Relaxed structures from a DFT study of these cases:
- a 2-atom Pt cluster on bare β-Si3N4(0001)
- a single Pt adatom on bare β-Si3N4(0001)
- a 3-atom Pt cluster on bare β-Si3N4(0001)
- a 4-atom Pt cluster on bare β-Si3N4(0001)
- a 5-atom Pt cluster on bare β-Si3N4(0001)
- a 6-atom Pt cluster on bare β-Si3N4(0001)

They can include metastable forms and reference structures, such as a clean host or a free molecule. Learned potentials proposed many of the starting structures, and made any amorphous part.

A slab (H18N60Pt5Si45), relaxed in r2SCAN+rVV10 with the first 60 atoms held:
128
Lattice="13.1581 0 0 -6.5791 11.3953 0 0 0 25.8" pbc="T T F"
H 10.907 0.976 2
H 6.859 1.36 2
H 1.971 1.461 2
H 4.328 4.775 2
H 0.28 5.159 2
H 8.55 5.26 2
H -2.251 8.573 2
H 6.859 8.957 2
H 1.971 9.058 2
H 4.547 1.866 2.36
H -0.658 2.726 2.36
H 9.269 3.005 2.36
H -2.032 5.664 2.36
H 5.922 6.525 2.36
H 2.69 6.803 2.36
H 4.547 9.463 2.36
H -0.657 10.323 2.36
H -3.889 10.601 2.36
N 8.772 0 3.197
Si 10.487 0.212 3.197
Si 7.731 1.379 3.197
Si 1.52 2.207 3.197
N -0.204 2.392 3.197
N 4.609 2.426 3.197
N 8.752 2.779 3.197
N 2.193 3.798 3.197
Si 3.908 4.011 3.197
Si 1.152 5.177 3.197
Si 8.099 6.006 3.197
N -1.97 6.225 3.197
N 6.376 6.19 3.197
N 2.173 6.577 3.197
N -4.386 7.597 3.197
Si -2.672 7.809 3.197
Si 7.731 8.975 3.197
Si 1.52 9.804 3.197
N -0.204 9.989 3.197
N 4.609 10.023 3.197
N -4.406 10.375 3.197
N 4.386 0 4.649
N 10.985 1.02 4.649
N 1.97 1.372 4.649
N 6.782 1.406 4.649
Si 5.059 1.591 4.649
Si -1.152 2.42 4.649
Si 9.251 3.586 4.649
N -2.193 3.798 4.649
N 4.406 4.818 4.649
N 0.203 5.205 4.649
N 8.549 5.171 4.649
Si -1.52 5.39 4.649
Si 5.427 6.218 4.649
Si 2.672 7.384 4.649
N 4.386 7.597 4.649
N -2.173 8.617 4.649
N 1.97 8.969 4.649
N 6.782 9.003 4.649
Si 5.059 9.188 4.649
Si -1.152 10.017 4.649
Si -3.908 11.183 4.649
N 8.784 0.021 6.098
Si 10.499 0.206 6.106
Si 7.761 1.415 6.069
Si 1.482 2.194 6.101
N -0.234 2.383 6.124
N 4.676 2.434 6.115
N 8.747 2.835 6.122
N 2.195 3.783 6.135
Si 3.918 3.983 6.073
Si 1.149 5.172 6.083
Si 8.078 6.002 6.077
N 6.349 6.145 6.109
N -1.936 6.209 6.108
N 2.153 6.584 6.102
N 8.752 7.597 6.123
Si -2.662 7.774 6.075
Si 7.75 9.005 6.103
Si 1.498 9.839 6.061
N -0.208 9.998 6.085
N 4.619 10.004 6.12
N -4.39 10.403 6.121
N 4.462 0.032 7.535
N 1.996 1.387 7.546
N 4.382 7.543 7.508
N -2.23 8.658 7.455
N 1.95 9.023 7.485
Si 5.081 9.104 7.535
Si -3.808 11.238 7.541
N 10.957 0.986 7.57
N 6.856 1.323 7.553
Si 5.147 1.609 7.623
Si -1.187 2.427 7.63
N -2.188 3.831 7.628
N 4.322 4.809 7.568
N 0.236 5.142 7.577
N 8.582 5.248 7.562
Si 5.425 6.166 7.619
Si 2.631 7.43 7.558
N 6.818 9.097 7.581
Si -1.119 9.983 7.58
Si 9.251 3.628 7.659
Si -1.536 5.45 7.681
Si 8.039 1.405 8.777
Si 3.852 3.738 8.797
Si 1.36 5.22 8.833
Si 7.957 6.263 8.774
Si 1.45 2.112 9.047
N -0.218 2.365 9.05
N 4.654 2.372 9.045
N 8.787 2.798 9.04
N -1.967 6.342 9.016
N 6.353 6.269 9.018
Si -2.62 7.847 8.975
Si 1.499 9.761 9.026
Si 10.625 0.185 9.101
N 2.132 6.655 9.07
Si 7.684 9.096 9.114
N 4.438 9.77 9.109
N -0.203 9.889 9.073
N -4.171 10.382 9.136
N -4.407 7.7 9.239
N 2.194 3.774 9.278
N 2.257 11.368 9.255
Pt 3.133 8.353 9.9
Pt -2.203 9.947 9.895
Pt 12.645 0.57 10.095
Pt 2.152 0.416 10.454
Pt 5.843 9.415 10.466

A slab (H18N60Pt5Si45, net moment 2 μB), relaxed in r2SCAN+rVV10 with the first 60 atoms held:
128
Lattice="13.1581 0 0 -6.5791 11.3953 0 0 0 25.8" pbc="T T F"
H 10.907 0.976 2
H 6.859 1.36 2
H 1.971 1.461 2
H 4.328 4.775 2
H 0.28 5.159 2
H 8.55 5.26 2
H -2.251 8.573 2
H 6.859 8.957 2
H 1.971 9.058 2
H 4.547 1.866 2.36
H -0.658 2.726 2.36
H 9.269 3.005 2.36
H -2.032 5.664 2.36
H 5.922 6.525 2.36
H 2.69 6.803 2.36
H 4.547 9.463 2.36
H -0.657 10.323 2.36
H -3.889 10.601 2.36
N 8.772 0 3.197
Si 10.487 0.212 3.197
Si 7.731 1.379 3.197
Si 1.52 2.207 3.197
N -0.204 2.392 3.197
N 4.609 2.426 3.197
N 8.752 2.779 3.197
N 2.193 3.798 3.197
Si 3.908 4.011 3.197
Si 1.152 5.177 3.197
Si 8.099 6.006 3.197
N -1.97 6.225 3.197
N 6.376 6.19 3.197
N 2.173 6.577 3.197
N -4.386 7.597 3.197
Si -2.672 7.809 3.197
Si 7.731 8.975 3.197
Si 1.52 9.804 3.197
N -0.204 9.989 3.197
N 4.609 10.023 3.197
N -4.406 10.375 3.197
N 4.386 0 4.649
N 10.985 1.02 4.649
N 1.97 1.372 4.649
N 6.782 1.406 4.649
Si 5.059 1.591 4.649
Si -1.152 2.42 4.649
Si 9.251 3.586 4.649
N -2.193 3.798 4.649
N 4.406 4.818 4.649
N 0.203 5.205 4.649
N 8.549 5.171 4.649
Si -1.52 5.39 4.649
Si 5.427 6.218 4.649
Si 2.672 7.384 4.649
N 4.386 7.597 4.649
N -2.173 8.617 4.649
N 1.97 8.969 4.649
N 6.782 9.003 4.649
Si 5.059 9.188 4.649
Si -1.152 10.017 4.649
Si -3.908 11.183 4.649
N 8.776 0.005 6.123
Si 10.51 0.195 6.111
Si 7.754 1.399 6.061
Si 1.501 2.209 6.09
N -0.222 2.39 6.101
N 4.661 2.425 6.11
N 8.734 2.828 6.123
N 2.197 3.801 6.123
Si 3.922 3.989 6.076
Si 1.16 5.194 6.076
Si 8.054 6.005 6.076
N -1.926 6.223 6.112
N 6.335 6.157 6.121
N 2.159 6.607 6.107
N 8.763 7.585 6.126
Si -2.668 7.788 6.071
Si 7.737 8.995 6.1
Si 1.506 9.801 6.073
N -0.218 9.944 6.107
N 4.625 10.009 6.115
N -4.39 10.384 6.094
N 2.028 1.394 7.507
N 6.826 1.36 7.534
N 0.218 5.095 7.55
N -2.283 8.656 7.533
N 2.044 9.006 7.536
N 6.802 8.984 7.545
Si -3.841 11.205 7.544
N 4.437 0.006 7.555
N 10.948 1.035 7.555
Si 5.092 1.591 7.623
Si -1.178 2.436 7.571
Si 9.243 3.644 7.608
N 10.946 3.822 7.609
N 4.328 4.814 7.556
N 8.559 5.239 7.571
Si -1.506 5.412 7.644
Si 2.664 7.368 7.636
N 4.379 7.598 7.617
Si 5.072 9.177 7.607
Si -1.155 9.991 7.623
Si 5.397 6.199 7.651
Si 7.943 1.345 8.778
Si 3.872 3.751 8.805
Si 1.396 5.154 8.779
Si 7.89 6.229 8.8
Si -2.794 7.621 8.779
Si 1.351 9.923 8.768
N -0.161 2.42 8.945
Si 1.507 2.059 9.022
N 4.678 2.384 9.043
N 8.732 2.776 9.034
N -2.009 6.238 9.017
N 2.178 6.537 9.012
N -0.231 9.962 9.025
N 4.702 10.087 9.047
N -4.302 10.401 8.978
Si 10.602 0.301 9.117
N 6.312 6.17 9.056
Si 7.668 9.149 9.053
N 2.216 11.331 9.203
N 2.212 3.71 9.269
N 8.711 7.67 9.265
Pt 10.167 2.23 10.403
Pt 1.72 0.252 10.487
Pt 6.147 10.153 10.45
Pt -0.691 1.398 10.609
Pt 0.236 0.082 12.582

A slab (H18N60Pt5Si45, net moment 2 μB), relaxed in r2SCAN+rVV10 with the first 60 atoms held:
128
Lattice="13.1581 0 0 -6.5791 11.3953 0 0 0 25.8" pbc="T T F"
H 10.907 0.976 2
H 6.859 1.36 2
H 1.971 1.461 2
H 4.328 4.775 2
H 0.28 5.159 2
H 8.55 5.26 2
H -2.251 8.573 2
H 6.859 8.957 2
H 1.971 9.058 2
H 4.547 1.866 2.36
H -0.658 2.726 2.36
H 9.269 3.005 2.36
H -2.032 5.664 2.36
H 5.922 6.525 2.36
H 2.69 6.803 2.36
H 4.547 9.463 2.36
H -0.657 10.323 2.36
H -3.889 10.601 2.36
N 8.772 0 3.197
Si 10.487 0.212 3.197
Si 7.731 1.379 3.197
Si 1.52 2.207 3.197
N -0.204 2.392 3.197
N 4.609 2.426 3.197
N 8.752 2.779 3.197
N 2.193 3.798 3.197
Si 3.908 4.011 3.197
Si 1.152 5.177 3.197
Si 8.099 6.006 3.197
N -1.97 6.225 3.197
N 6.376 6.19 3.197
N 2.173 6.577 3.197
N -4.386 7.597 3.197
Si -2.672 7.809 3.197
Si 7.731 8.975 3.197
Si 1.52 9.804 3.197
N -0.204 9.989 3.197
N 4.609 10.023 3.197
N -4.406 10.375 3.197
N 4.386 0 4.649
N 10.985 1.02 4.649
N 1.97 1.372 4.649
N 6.782 1.406 4.649
Si 5.059 1.591 4.649
Si -1.152 2.42 4.649
Si 9.251 3.586 4.649
N -2.193 3.798 4.649
N 4.406 4.818 4.649
N 0.203 5.205 4.649
N 8.549 5.171 4.649
Si -1.52 5.39 4.649
Si 5.427 6.218 4.649
Si 2.672 7.384 4.649
N 4.386 7.597 4.649
N -2.173 8.617 4.649
N 1.97 8.969 4.649
N 6.782 9.003 4.649
Si 5.059 9.188 4.649
Si -1.152 10.017 4.649
Si -3.908 11.183 4.649
Si 10.488 0.192 6.072
Si 7.735 1.4 6.103
Si 1.503 2.205 6.071
N -0.221 2.35 6.107
N 4.617 2.409 6.109
N 8.769 2.788 6.096
N 2.193 3.804 6.118
Si 3.928 3.99 6.104
Si 1.177 5.202 6.063
Si 8.082 6.011 6.089
N -1.916 6.224 6.11
N 6.358 6.187 6.101
N 2.161 6.63 6.13
N -4.382 7.602 6.121
Si -2.656 7.788 6.075
Si 7.738 8.992 6.077
Si 1.477 9.798 6.079
N -0.24 9.953 6.119
N 4.652 10.021 6.114
N -4.426 10.405 6.104
N 2.181 11.381 6.133
N 10.865 1.068 7.532
N 2.034 1.405 7.528
N 6.793 1.409 7.547
Si 9.32 3.619 7.54
N 4.367 4.821 7.547
N 0.254 5.173 7.54
N 8.626 5.205 7.499
Si 5.055 1.574 7.602
Si -1.155 2.395 7.625
N -2.138 3.809 7.565
Si -1.482 5.396 7.628
Si 5.407 6.219 7.575
Si 2.677 7.439 7.623
N 4.382 7.615 7.623
N -2.248 8.614 7.553
N 6.799 8.894 7.558
N 1.978 9.033 7.583
Si 5.073 9.213 7.648
Si -1.183 9.998 7.643
Si -3.915 11.17 7.629
N -2.202 11.386 7.591
Si 10.353 0.039 8.78
Si 1.346 2.316 8.768
Si 1.372 5.146 8.784
Si -2.698 7.558 8.806
Si -5.17 8.965 8.776
Si 1.31 10.046 8.8
N 6.439 6.154 8.948
N -0.236 2.348 9.028
N 4.625 2.423 9.037
N 8.822 2.841 8.981
Si 8.136 5.854 9.034
N -1.887 6.195 9.045
N 4.551 10.045 9.012
N -4.396 10.35 9.014
Si 7.645 1.589 9.054
Si 4.014 4.037 9.086
N 2.205 6.552 9.056
N -0.27 9.99 9.054
N 2.202 3.727 9.196
N 8.697 0.103 9.269
N 8.8 7.522 9.265
Pt 3.653 5.945 10.415
Pt 6.042 2.359 10.534
Pt 8.342 4.081 10.494
Pt 5.943 4.962 10.491
Pt 6.818 3.727 12.572

A slab (H18N60Pt5Si45), relaxed in PBEsol with the first 60 atoms held:
128
Lattice="13.1581 0 0 -6.5791 11.3953 0 0 0 25.8" pbc="T T F"
H 10.907 0.976 2
H 6.859 1.36 2
H 1.971 1.461 2
H 4.328 4.775 2
H 0.28 5.159 2
H 8.55 5.26 2
H -2.251 8.573 2
H 6.859 8.957 2
H 1.971 9.058 2
H 4.547 1.866 2.36
H -0.658 2.726 2.36
H 9.269 3.005 2.36
H -2.032 5.664 2.36
H 5.922 6.525 2.36
H 2.69 6.803 2.36
H 4.547 9.463 2.36
H -0.657 10.323 2.36
H -3.889 10.601 2.36
N 8.772 0 3.197
Si 10.487 0.212 3.197
Si 7.731 1.379 3.197
Si 1.52 2.207 3.197
N -0.204 2.392 3.197
N 4.609 2.426 3.197
N 8.752 2.779 3.197
N 2.193 3.798 3.197
Si 3.908 4.011 3.197
Si 1.152 5.177 3.197
Si 8.099 6.006 3.197
N -1.97 6.225 3.197
N 6.376 6.19 3.197
N 2.173 6.577 3.197
N -4.386 7.597 3.197
Si -2.672 7.809 3.197
Si 7.731 8.975 3.197
Si 1.52 9.804 3.197
N -0.204 9.989 3.197
N 4.609 10.023 3.197
N -4.406 10.375 3.197
N 4.386 0 4.649
N 10.985 1.02 4.649
N 1.97 1.372 4.649
N 6.782 1.406 4.649
Si 5.059 1.591 4.649
Si -1.152 2.42 4.649
Si 9.251 3.586 4.649
N -2.193 3.798 4.649
N 4.406 4.818 4.649
N 0.203 5.205 4.649
N 8.549 5.171 4.649
Si -1.52 5.39 4.649
Si 5.427 6.218 4.649
Si 2.672 7.384 4.649
N 4.386 7.597 4.649
N -2.173 8.617 4.649
N 1.97 8.969 4.649
N 6.782 9.003 4.649
Si 5.059 9.188 4.649
Si -1.152 10.017 4.649
Si -3.908 11.183 4.649
N 8.784 0.022 6.108
Si 10.5 0.211 6.114
Si 7.758 1.415 6.076
Si 1.484 2.189 6.11
N -0.234 2.381 6.132
N 4.68 2.439 6.12
N 8.748 2.836 6.128
N 2.194 3.782 6.149
Si 3.918 3.99 6.082
Si 1.145 5.17 6.093
Si 8.081 5.997 6.085
N 6.35 6.142 6.114
N -1.936 6.208 6.114
N 2.152 6.583 6.108
N 8.75 7.595 6.136
Si -2.665 7.776 6.08
Si 7.745 9.004 6.112
Si 1.5 9.839 6.066
N -0.208 9.999 6.09
N 4.619 10.006 6.125
N -4.391 10.402 6.126
N 4.465 0.037 7.532
N 4.382 7.543 7.509
N -2.234 8.664 7.463
N 1.94 9.021 7.499
N 10.951 0.989 7.586
N 6.852 1.321 7.564
N 2 1.384 7.559
Si 5.141 1.618 7.632
Si -1.18 2.424 7.645
N -2.183 3.83 7.639
N 4.319 4.817 7.581
N 0.232 5.146 7.591
N 8.588 5.24 7.573
Si 5.433 6.171 7.63
Si 2.631 7.428 7.57
Si 5.078 9.11 7.55
N 6.819 9.101 7.597
Si -1.116 9.989 7.59
Si -3.806 11.23 7.553
Si 9.255 3.616 7.671
Si -1.542 5.456 7.693
Si 8.046 1.396 8.785
Si 3.84 3.734 8.806
Si 7.968 6.274 8.782
Si 1.358 5.223 8.855
N -1.975 6.34 9.041
N 6.358 6.287 9.039
Si -2.621 7.856 8.989
Si 1.496 9.752 9.05
Si 10.624 0.189 9.126
Si 1.455 2.099 9.072
N -0.223 2.35 9.08
N 4.647 2.364 9.071
N 8.805 2.79 9.067
N 2.131 6.668 9.106
Si 7.674 9.097 9.145
N 4.417 9.764 9.131
N -0.217 9.89 9.108
N -4.142 10.367 9.161
N 2.186 3.772 9.311
N -4.4 7.707 9.273
N 2.253 11.358 9.29
Pt 3.143 8.334 9.897
Pt -2.195 9.968 9.891
Pt 12.672 0.546 10.094
Pt 2.158 0.398 10.464
Pt 5.824 9.404 10.476

A slab (H18N60Pt5Si45), relaxed in rev-vdW-DF2 with the first 60 atoms held:
128
Lattice="13.1581 0 0 -6.5791 11.3953 0 0 0 25.8" pbc="T T F"
H 10.907 0.976 2
H 6.859 1.36 2
H 1.971 1.461 2
H 4.328 4.775 2
H 0.28 5.159 2
H 8.55 5.26 2
H -2.251 8.573 2
H 6.859 8.957 2
H 1.971 9.058 2
H 4.547 1.866 2.36
H -0.658 2.726 2.36
H 9.269 3.005 2.36
H -2.032 5.664 2.36
H 5.922 6.525 2.36
H 2.69 6.803 2.36
H 4.547 9.463 2.36
H -0.657 10.323 2.36
H -3.889 10.601 2.36
N 8.772 0 3.197
Si 10.487 0.212 3.197
Si 7.731 1.379 3.197
Si 1.52 2.207 3.197
N -0.204 2.392 3.197
N 4.609 2.426 3.197
N 8.752 2.779 3.197
N 2.193 3.798 3.197
Si 3.908 4.011 3.197
Si 1.152 5.177 3.197
Si 8.099 6.006 3.197
N -1.97 6.225 3.197
N 6.376 6.19 3.197
N 2.173 6.577 3.197
N -4.386 7.597 3.197
Si -2.672 7.809 3.197
Si 7.731 8.975 3.197
Si 1.52 9.804 3.197
N -0.204 9.989 3.197
N 4.609 10.023 3.197
N -4.406 10.375 3.197
N 4.386 0 4.649
N 10.985 1.02 4.649
N 1.97 1.372 4.649
N 6.782 1.406 4.649
Si 5.059 1.591 4.649
Si -1.152 2.42 4.649
Si 9.251 3.586 4.649
N -2.193 3.798 4.649
N 4.406 4.818 4.649
N 0.203 5.205 4.649
N 8.549 5.171 4.649
Si -1.52 5.39 4.649
Si 5.427 6.218 4.649
Si 2.672 7.384 4.649
N 4.386 7.597 4.649
N -2.173 8.617 4.649
N 1.97 8.969 4.649
N 6.782 9.003 4.649
Si 5.059 9.188 4.649
Si -1.152 10.017 4.649
Si -3.908 11.183 4.649
N 8.786 0.021 6.112
Si 10.503 0.211 6.121
Si 7.757 1.415 6.082
Si 1.484 2.187 6.116
N -0.235 2.379 6.136
N 4.678 2.434 6.126
N 8.747 2.836 6.133
N 2.194 3.781 6.149
Si 3.918 3.988 6.087
Si 1.145 5.17 6.097
Si 8.079 5.999 6.09
N 6.348 6.146 6.121
N -1.935 6.209 6.12
N 2.151 6.586 6.113
N 8.75 7.599 6.138
Si -2.663 7.779 6.087
Si 7.741 9.007 6.121
Si 1.502 9.835 6.073
N -0.209 9.994 6.096
N 4.622 10.005 6.132
N -4.393 10.406 6.133
N 4.462 0.032 7.55
N 4.382 7.546 7.525
N -2.237 8.659 7.482
N 1.952 9.026 7.512
N 10.957 0.984 7.6
N 6.852 1.323 7.574
N 1.995 1.386 7.575
Si 5.141 1.615 7.643
N -2.188 3.829 7.644
N 4.321 4.814 7.588
N 0.235 5.143 7.597
N 8.583 5.245 7.582
Si 5.43 6.169 7.64
Si 2.63 7.427 7.579
Si 5.077 9.114 7.566
N 6.819 9.106 7.616
Si -1.117 9.984 7.6
Si -3.812 11.23 7.568
Si -1.18 2.425 7.653
Si 9.249 3.622 7.679
Si -1.537 5.453 7.7
Si 8.023 1.408 8.821
Si 3.859 3.752 8.842
Si 7.964 6.251 8.818
Si 1.336 5.224 8.887
Si -2.614 7.847 9.014
Si 10.618 0.196 9.148
Si 1.458 2.112 9.091
N -0.221 2.375 9.092
N 4.652 2.367 9.085
N 8.796 2.8 9.083
N -1.963 6.331 9.059
N 6.349 6.271 9.058
N 2.132 6.663 9.108
Si 1.5 9.752 9.067
N -0.211 9.885 9.11
Si 7.678 9.093 9.166
N 4.425 9.772 9.154
N -4.156 10.376 9.185
N 2.194 3.781 9.324
N -4.401 7.695 9.286
N 2.245 11.367 9.304
Pt 3.13 8.339 9.959
Pt -2.188 9.95 9.951
Pt 12.64 0.585 10.16
Pt 2.157 0.422 10.509
Pt 5.84 9.409 10.525

A slab (H18N60Pt5Si45, net moment 2 μB), relaxed in PBEsol with the first 60 atoms held:
128
Lattice="13.1581 0 0 -6.5791 11.3953 0 0 0 25.8" pbc="T T F"
H 10.907 0.976 2
H 6.859 1.36 2
H 1.971 1.461 2
H 4.328 4.775 2
H 0.28 5.159 2
H 8.55 5.26 2
H -2.251 8.573 2
H 6.859 8.957 2
H 1.971 9.058 2
H 4.547 1.866 2.36
H -0.658 2.726 2.36
H 9.269 3.005 2.36
H -2.032 5.664 2.36
H 5.922 6.525 2.36
H 2.69 6.803 2.36
H 4.547 9.463 2.36
H -0.657 10.323 2.36
H -3.889 10.601 2.36
N 8.772 0 3.197
Si 10.487 0.212 3.197
Si 7.731 1.379 3.197
Si 1.52 2.207 3.197
N -0.204 2.392 3.197
N 4.609 2.426 3.197
N 8.752 2.779 3.197
N 2.193 3.798 3.197
Si 3.908 4.011 3.197
Si 1.152 5.177 3.197
Si 8.099 6.006 3.197
N -1.97 6.225 3.197
N 6.376 6.19 3.197
N 2.173 6.577 3.197
N -4.386 7.597 3.197
Si -2.672 7.809 3.197
Si 7.731 8.975 3.197
Si 1.52 9.804 3.197
N -0.204 9.989 3.197
N 4.609 10.023 3.197
N -4.406 10.375 3.197
N 4.386 0 4.649
N 10.985 1.02 4.649
N 1.97 1.372 4.649
N 6.782 1.406 4.649
Si 5.059 1.591 4.649
Si -1.152 2.42 4.649
Si 9.251 3.586 4.649
N -2.193 3.798 4.649
N 4.406 4.818 4.649
N 0.203 5.205 4.649
N 8.549 5.171 4.649
Si -1.52 5.39 4.649
Si 5.427 6.218 4.649
Si 2.672 7.384 4.649
N 4.386 7.597 4.649
N -2.173 8.617 4.649
N 1.97 8.969 4.649
N 6.782 9.003 4.649
Si 5.059 9.188 4.649
Si -1.152 10.017 4.649
Si -3.908 11.183 4.649
N 8.776 0.006 6.137
Si 10.511 0.2 6.119
Si 7.751 1.399 6.071
Si 1.505 2.205 6.1
N -0.221 2.389 6.108
N 4.663 2.427 6.116
N 8.733 2.829 6.13
N 2.197 3.801 6.138
Si 3.922 3.993 6.084
Si 1.155 5.191 6.084
Si 8.057 6.001 6.084
N -1.925 6.226 6.116
N 6.336 6.155 6.127
N 2.157 6.604 6.111
N 8.762 7.584 6.141
Si -2.669 7.794 6.079
Si 7.732 8.992 6.109
Si 1.511 9.799 6.081
N -0.216 9.944 6.112
N 4.623 10.01 6.12
N -4.392 10.383 6.101
N 2.036 1.393 7.521
N 6.824 1.365 7.549
N -2.287 8.67 7.54
N 2.053 8.999 7.544
N 4.441 0.009 7.564
N 10.948 1.037 7.57
Si 5.086 1.6 7.636
Si -1.172 2.44 7.585
Si 9.243 3.637 7.621
N 10.947 3.825 7.619
N 4.327 4.821 7.566
N 0.208 5.09 7.559
N 8.561 5.236 7.583
Si 2.663 7.354 7.645
N 4.378 7.594 7.627
N 6.797 8.981 7.558
Si 5.065 9.177 7.614
Si -1.145 9.997 7.632
Si -3.839 11.197 7.558
Si -1.516 5.422 7.654
Si 5.406 6.201 7.662
Si 7.952 1.335 8.796
Si 3.869 3.755 8.82
Si 1.396 5.145 8.788
Si 7.891 6.24 8.809
Si -2.805 7.631 8.789
Si 1.355 9.921 8.778
N -0.153 2.429 8.969
N -2.021 6.241 9.039
N 2.182 6.534 9.037
N -4.297 10.404 9.01
Si 10.606 0.31 9.141
Si 1.524 2.05 9.05
N 4.672 2.378 9.072
N 8.74 2.776 9.064
N 6.307 6.173 9.085
Si 7.65 9.156 9.08
N -0.232 9.971 9.05
N 4.699 10.083 9.066
N 2.227 11.322 9.239
N 2.212 3.708 9.304
N 8.703 7.682 9.299
Pt 10.172 2.23 10.408
Pt 1.713 0.24 10.509
Pt 6.125 10.183 10.458
Pt -0.678 1.411 10.616
Pt 0.221 0.086 12.59

A slab (H18N60Pt5Si45, net moment 2 μB), relaxed in rev-vdW-DF2 with the first 60 atoms held:
128
Lattice="13.1581 0 0 -6.5791 11.3953 0 0 0 25.8" pbc="T T F"
H 10.907 0.976 2
H 6.859 1.36 2
H 1.971 1.461 2
H 4.328 4.775 2
H 0.28 5.159 2
H 8.55 5.26 2
H -2.251 8.573 2
H 6.859 8.957 2
H 1.971 9.058 2
H 4.547 1.866 2.36
H -0.658 2.726 2.36
H 9.269 3.005 2.36
H -2.032 5.664 2.36
H 5.922 6.525 2.36
H 2.69 6.803 2.36
H 4.547 9.463 2.36
H -0.657 10.323 2.36
H -3.889 10.601 2.36
N 8.772 0 3.197
Si 10.487 0.212 3.197
Si 7.731 1.379 3.197
Si 1.52 2.207 3.197
N -0.204 2.392 3.197
N 4.609 2.426 3.197
N 8.752 2.779 3.197
N 2.193 3.798 3.197
Si 3.908 4.011 3.197
Si 1.152 5.177 3.197
Si 8.099 6.006 3.197
N -1.97 6.225 3.197
N 6.376 6.19 3.197
N 2.173 6.577 3.197
N -4.386 7.597 3.197
Si -2.672 7.809 3.197
Si 7.731 8.975 3.197
Si 1.52 9.804 3.197
N -0.204 9.989 3.197
N 4.609 10.023 3.197
N -4.406 10.375 3.197
N 4.386 0 4.649
N 10.985 1.02 4.649
N 1.97 1.372 4.649
N 6.782 1.406 4.649
Si 5.059 1.591 4.649
Si -1.152 2.42 4.649
Si 9.251 3.586 4.649
N -2.193 3.798 4.649
N 4.406 4.818 4.649
N 0.203 5.205 4.649
N 8.549 5.171 4.649
Si -1.52 5.39 4.649
Si 5.427 6.218 4.649
Si 2.672 7.384 4.649
N 4.386 7.597 4.649
N -2.173 8.617 4.649
N 1.97 8.969 4.649
N 6.782 9.003 4.649
Si 5.059 9.188 4.649
Si -1.152 10.017 4.649
Si -3.908 11.183 4.649
N 8.777 0.005 6.138
Si 10.514 0.201 6.127
Si 7.751 1.399 6.076
Si 1.505 2.203 6.106
N -0.223 2.387 6.114
N 4.662 2.426 6.121
N 8.735 2.829 6.135
N 2.197 3.8 6.138
Si 3.923 3.993 6.09
Si 1.156 5.192 6.091
Si 8.057 6.001 6.09
N -1.925 6.222 6.124
N 6.334 6.156 6.132
N 2.159 6.607 6.119
N 8.762 7.585 6.141
Si -2.668 7.792 6.085
Si 7.73 8.994 6.115
Si 1.509 9.799 6.087
N -0.218 9.943 6.119
N 4.627 10.01 6.127
N -4.392 10.385 6.106
N 2.031 1.393 7.534
N 4.438 0.007 7.571
N 10.946 1.036 7.586
N 6.823 1.362 7.554
Si 5.088 1.598 7.643
Si -1.169 2.435 7.597
Si 9.241 3.637 7.63
N 10.948 3.821 7.631
N 4.329 4.817 7.577
N 0.216 5.093 7.572
N 8.559 5.236 7.593
N 4.379 7.598 7.637
N -2.285 8.659 7.554
N 2.045 9.004 7.558
N 6.801 8.986 7.572
Si 5.068 9.183 7.628
Si -1.15 9.992 7.643
Si -3.844 11.197 7.568
Si -1.509 5.418 7.667
Si 5.404 6.199 7.672
Si 2.661 7.363 7.657
Si 7.923 1.341 8.828
Si 1.385 5.156 8.825
Si 7.896 6.218 8.845
Si -2.786 7.633 8.825
Si 1.353 9.909 8.814
Si 3.884 3.766 8.853
N -0.154 2.425 8.987
N -4.292 10.399 9.022
Si 1.525 2.051 9.069
N 4.677 2.377 9.085
N 8.728 2.778 9.075
N -2.011 6.232 9.059
N 6.306 6.173 9.1
N 2.183 6.543 9.056
Si 7.658 9.15 9.098
N -0.239 9.971 9.067
N 4.696 10.082 9.089
Si 10.601 0.313 9.164
N 2.218 3.714 9.318
N 8.71 7.67 9.314
N 2.215 11.328 9.252
Pt 1.74 0.249 10.546
Pt 10.156 2.244 10.457
Pt 6.133 10.145 10.507
Pt -0.681 1.406 10.661
Pt 0.235 0.076 12.656
